Relaxed surfaces of Ra2BaNb2O8 (C2/c)

Miller indices refer to the conventional cell with roughly a = 14.9 Å, b = 6.1 Å, c = 10.7 Å, beta = 104.8°. A slab's termination, or an adsorbate's site, needn't be the most stable one. Unless it was free, the lattice is the bulk crystal's, which may come from another functional.

A (100) slab (4 Ba, 8 Nb, 32 O and 8 Ra atoms), relaxed in r2SCAN:
52
Lattice="6.133 0 0 0 10.666 0 0 0 28.9563" pbc="T T F"
Ra 4.849 0.718 8.142
Ra 1.284 6.051 8.142
O 5.642 3.346 8.45
O 0.491 8.679 8.45
O 1.474 0.775 8.694
O 4.659 6.108 8.694
O 2.678 3.952 9.18
O 3.455 9.285 9.18
Nb 4.462 4.414 9.393
Nb 1.671 9.747 9.393
O 4.707 1.272 10.603
O 1.426 6.605 10.603
Ba 1.173 2.575 10.848
Ba 4.96 7.908 10.848
O 5.084 4.514 11.135
O 1.049 9.847 11.135
Nb 4.498 0.92 12.408
Nb 1.635 6.253 12.408
O 1.648 4.459 12.874
O 4.485 9.792 12.874
O 2.897 1.667 12.956
O 3.236 6.999 12.956
O 5.916 1.789 13.219
O 0.217 7.122 13.219
Ra 4.632 4.488 13.743
Ra 1.501 9.821 13.743
Ra 1.565 2.717 15.213
Ra 4.568 8.05 15.213
O 3.283 0.084 15.738
O 2.85 5.417 15.738
O 0.169 0.206 16
O 5.964 5.539 16
O 4.715 2.747 16.082
O 1.418 8.08 16.082
Nb 4.702 0.953 16.549
Nb 1.431 6.286 16.549
O 2.017 2.691 17.821
O 4.116 8.024 17.821
Ba 4.24 4.631 18.108
Ba 1.893 9.964 18.108
O 4.492 0.601 18.353
O 1.641 5.934 18.353
Nb 1.395 2.792 19.563
Nb 4.738 8.125 19.563
O 5.744 3.254 19.776
O 0.389 8.587 19.776
O 1.593 1.097 20.262
O 4.54 6.43 20.262
O 2.575 3.859 20.507
O 3.558 9.192 20.507
Ra 4.351 1.155 20.814
Ra 1.782 6.488 20.814

A (20-1) slab (4 Ba, 8 Nb, 32 O and 8 Ra atoms), relaxed in r2SCAN with the first 22 atoms held:
52
Lattice="6.133 0 0 3.0665 11.3922 0 0 0 28.6341" pbc="T T F"
O 3.186 8.225 11.659
O 1.55 2.11 12.019
Nb 7.711 8.512 12.542
Ra 4.634 1.632 12.633
Ba 4.867 6.175 12.622
Ra 4.634 10.717 12.611
Nb 1.578 3.837 12.702
O 7.683 10.239 13.225
O 3.186 4.124 13.585
O 6.276 4.059 13.856
O 7.455 7.3 13.893
O 4.811 9.166 14.741
O 2.923 1.014 14.778
O 6.013 0.949 15.05
O 4.583 6.227 15.409
Nb 1.489 1.236 15.933
Ra 4.565 3.441 16.001
Ra 7.632 5.748 16.023
Ba 7.399 10.291 16.012
Nb 4.555 7.953 16.092
O 1.517 2.963 16.615
O 2.947 8.241 16.975
O 5.226 0.742 8.037
O 6.004 4.219 8.153
O 2.858 4.003 8.56
O 7.873 9.165 8.679
Ra 7.588 6.284 9.097
Ba 1.141 2.048 9.216
Nb 4.535 4.388 9.225
Nb 7.677 10.945 9.243
Ra 4.493 8.908 9.384
O 4.502 6.22 9.668
O 5.903 11.27 9.81
O 8.918 11.227 10.609
O 4.932 3.388 10.721
O 7.491 5.138 11.414
O 6.225 8.336 11.431
O 6.041 8.129 17.204
O 4.775 11.327 17.22
O 4.267 1.685 17.913
O 3.348 5.238 18.025
O 6.363 5.195 18.824
O 7.764 10.245 18.966
Ra 7.773 7.557 19.25
Nb 4.665 0.685 19.41
Ba 1.925 3.026 19.418
Nb 4.589 5.52 19.392
Ra 4.678 10.181 19.537
O 4.393 7.3 19.955
O 6.342 1.07 20.074
O 3.195 0.854 20.481
O 3.973 4.331 20.597

A (001) slab (4 Ba, 8 Nb, 32 O and 8 Ra atoms), relaxed in r2SCAN with the first 22 atoms held:
52
Lattice="8.0853 0 0 -3.4332 11.3496 0 0 0 26.2464" pbc="T T F"
O 1.833 4.448 11.566
O 4.159 10.122 11.566
O 5.552 0.884 11.727
O 6.977 3.639 11.671
O -0.208 6.558 11.727
O 1.217 9.314 11.671
O 2.288 0.737 11.899
O 4.614 6.412 11.899
Ra 4.16 3.304 12.073
Ra -1.6 8.978 12.073
Ba -0.138 1.424 13.123
Ba 2.188 7.099 13.123
Ra 3.88 0.104 14.173
Ra 6.206 5.779 14.173
O 5.738 2.637 14.348
O -0.021 8.312 14.348
O 3.516 5.032 14.52
O -2.244 10.707 14.52
O 2.109 2.32 14.575
O 4.435 7.995 14.575
O 0.581 4.961 14.68
O 2.907 10.636 14.68
Ba 2.42 4.059 8.633
Ra 0.5 8.16 9.11
Ra 6.327 2.22 9.183
O 0.112 4.908 9.197
O 2.326 10.669 9.207
O 2.902 6.731 9.342
O 0.829 1.724 9.384
O 3.639 1.944 9.492
O 4.821 4.611 9.522
O -2.127 7.505 9.482
O -0.95 10.384 9.503
Nb 2.288 0.765 10.04
Nb 4.611 6.406 10.031
Nb 2.464 10.539 11.02
Nb 0.113 4.879 11.051
Nb 2.083 4.074 15.226
Nb 4.433 9.731 15.196
Nb 5.74 2.621 16.211
Nb -0.016 8.329 16.211
O 4.354 1.472 16.734
O -1.421 7.277 16.723
O -0.173 10.122 16.744
O 5.605 4.342 16.778
O 7.18 1.647 16.892
O 1.696 7.978 16.881
O 2.243 3.991 17.039
O 4.464 9.783 17.049
Ra 1.672 1.064 17.081
Ra 4.05 6.497 17.119
Ba 2.194 10.721 17.614

A (311) slab (8 Ba, 16 Nb, 64 O and 16 Ra atoms), relaxed in r2SCAN with the first 40 atoms held:
104
Lattice="11.8575 0 0 3.0736 11.9134 0 0 0 28.9245" pbc="T T F"
O 7.064 11.006 12.097
O 5.495 4.813 12.397
Ba 2.513 9.019 12.639
Nb 9.544 0.602 12.734
Nb 11.149 6.587 12.685
Ra 5.233 1.781 12.76
Ra 8.215 4.197 12.772
Ra 6.716 7.716 12.798
Ra 9.698 10.132 12.81
Nb 5.387 11.311 12.837
Ba 12.418 2.894 12.932
Nb 3.782 5.327 12.885
O 9.436 7.101 13.173
O 7.867 0.908 13.473
O 2.362 0.953 13.85
O 2.962 4.009 13.905
O 3.873 6.899 13.868
O 4.875 9.895 13.918
O 10.837 0.469 14.026
O 12.047 6.293 14.256
O 9.983 3.691 14.668
O 11.193 9.515 14.899
O 5.298 0.089 15.007
O 7.211 5.975 15.019
O 6.3 3.084 15.056
O 7.811 9.031 15.074
O 14.163 9.076 15.451
O 12.594 2.883 15.751
Nb 6.391 4.657 16.039
Ba 9.612 7.09 15.993
Ra 3.456 2.268 16.126
Nb 7.859 10.586 16.088
Ra 3.549 11.765 16.114
Nb 10.881 3.397 16.239
Ra 1.958 5.786 16.152
Ra 4.939 8.203 16.164
Nb 12.487 9.382 16.191
Ba 7.66 0.965 16.286
O 4.678 5.171 16.527
O 6.183 10.892 16.827
O 6.026 0.636 8.1
O 3.841 7.02 8.347
O 7.376 7.118 8.265
O 4.879 10.019 8.52
O 2.526 1.008 8.735
O 3.326 4.059 8.778
O 8.965 0.606 8.905
O 10.35 6.513 8.86
Ra 11.849 0.084 9.232
Ba 7.269 10.99 9.246
Nb 7.228 1.17 9.341
Ra 13.279 6.052 9.276
Nb 4.081 8.559 9.307
Ba 5.595 5.273 9.432
Ra 9.936 3.76 9.531
Nb 8.711 7.184 9.469
Nb 2.486 2.637 9.587
Ra 11.57 9.746 9.619
O 12.508 3.056 9.685
O 14.191 9.13 9.728
O 7.223 3.008 9.785
O 8.941 8.931 10.161
O 8.03 5.981 10.73
O 6.635 0.15 10.783
O 4.945 8.062 10.866
O 3.103 2.398 11.297
O 2.723 5.744 11.442
O 11.936 7.921 11.645
O 4.039 11.414 11.578
O 10.019 2.062 11.672
O 11.012 4.984 11.748
O 12.516 10.893 11.826
O 12.588 11.004 17.098
O 11.018 5 17.176
O 10.094 2.062 17.279
O 12.011 7.922 17.252
O 9.208 10.483 17.347
O 7.45 4.24 17.482
O 7.07 7.585 17.628
O 5.228 1.921 18.058
O 3.538 9.834 18.141
O 2.143 4.003 18.195
O 1.232 1.053 18.763
O 2.95 6.976 19.139
O 7.839 0.854 19.196
O 9.522 6.928 19.24
Ra 10.46 0.238 19.305
Nb 7.686 7.347 19.337
Ra 12.094 6.224 19.394
Nb 1.462 2.8 19.455
Ba 4.578 4.71 19.492
Nb 6.091 1.425 19.618
Ra 8.752 3.932 19.648
Nb 2.945 8.814 19.584
Ra 10.181 9.9 19.692
Ba 5.978 10.907 19.679
O 13.066 9.377 20.02
O 11.68 3.471 20.064
O 6.847 5.925 20.147
O 7.647 8.975 20.189
O 8.368 11.879 20.405
O 6.332 2.964 20.578
O 2.797 2.866 20.66
O 4.147 9.348 20.825
